Relaxed crystal structures

Hg(CN)2 (I-42d), relaxed in r2SCAN+D4:
{"group": "I-42d", "cell": {"a": 9.665, "c": 8.652}, "sites": [["Hg", "8d", 0.2093, 0.25, 0.125], ["C", "16e", 0.0431, 0.7004, 0.4143], ["N", "16e", 0.0757, 0.1999, 0.8202]]}

HgC2H6 (Pnnm), relaxed in r2SCAN+D4:
{"group": "Pnnm", "cell": {"a": 7.479, "b": 6.54, "c": 4.013}, "sites": [["Hg", "2a", 0, 0, 0], ["C", "4g", 0.1576, 0.2662, 0], ["H", "4g", 0.2987, 0.2238, 0], ["H", "8h", 0.1299, 0.3585, 0.22]]}

HgCH3Cl (P21/m), relaxed in r2SCAN+D4:
{"group": "P2_1/m", "cell": {"a": 4.299, "b": 4.939, "c": 9.217, "beta": 92.36}, "sites": [["Hg", "2e", 0.2634, 0.25, 0.1445], ["Cl", "2e", 0.2425, 0.25, 0.8848], ["C", "2e", 0.2793, 0.25, 0.3692], ["H", "2e", 0.5216, 0.25, 0.4079], ["H", "4f", 0.1621, 0.4313, 0.4056]]}

HgBrCl (Pnma), relaxed in r2SCAN+D4:
{"group": "Pnma", "cell": {"a": 14.328, "b": 6.195, "c": 4.102}, "sites": [["Hg", "4c", 0.1631, 0.25, 0.1175], ["Cl", "4c", 0.2967, 0.25, 0.4516], ["Br", "4c", 0.537, 0.25, 0.7831]]}

HgSi2H6 (Pnnm), relaxed in r2SCAN+D4:
{"group": "Pnnm", "cell": {"a": 5, "b": 7.276, "c": 7.037}, "sites": [["Hg", "2a", 0, 0, 0], ["Si", "4g", 0.2768, 0.2818, 0], ["H", "4g", 0.5695, 0.2429, 0], ["H", "8h", 0.2264, 0.4004, 0.1693]]}

HgSi2Cl6 (R-3), relaxed in r2SCAN+D4:
{"group": "R-3", "cell": {"a": 9.294, "c": 9.83}, "sites": [["Hg", "3a", 0, 0, 0], ["Si", "6c", 0, 0, 0.2512], ["Cl", "18f", 0.226, 0.1732, 0.3306]]}

HgC2H6 (Pnnm), relaxed in r2SCAN+D3:
{"group": "Pnnm", "cell": {"a": 7.474, "b": 6.485, "c": 3.988}, "sites": [["Hg", "2a", 0, 0, 0], ["C", "4g", 0.1575, 0.2685, 0], ["H", "4g", 0.2987, 0.2257, 0], ["H", "8h", 0.1298, 0.3617, 0.2213]]}
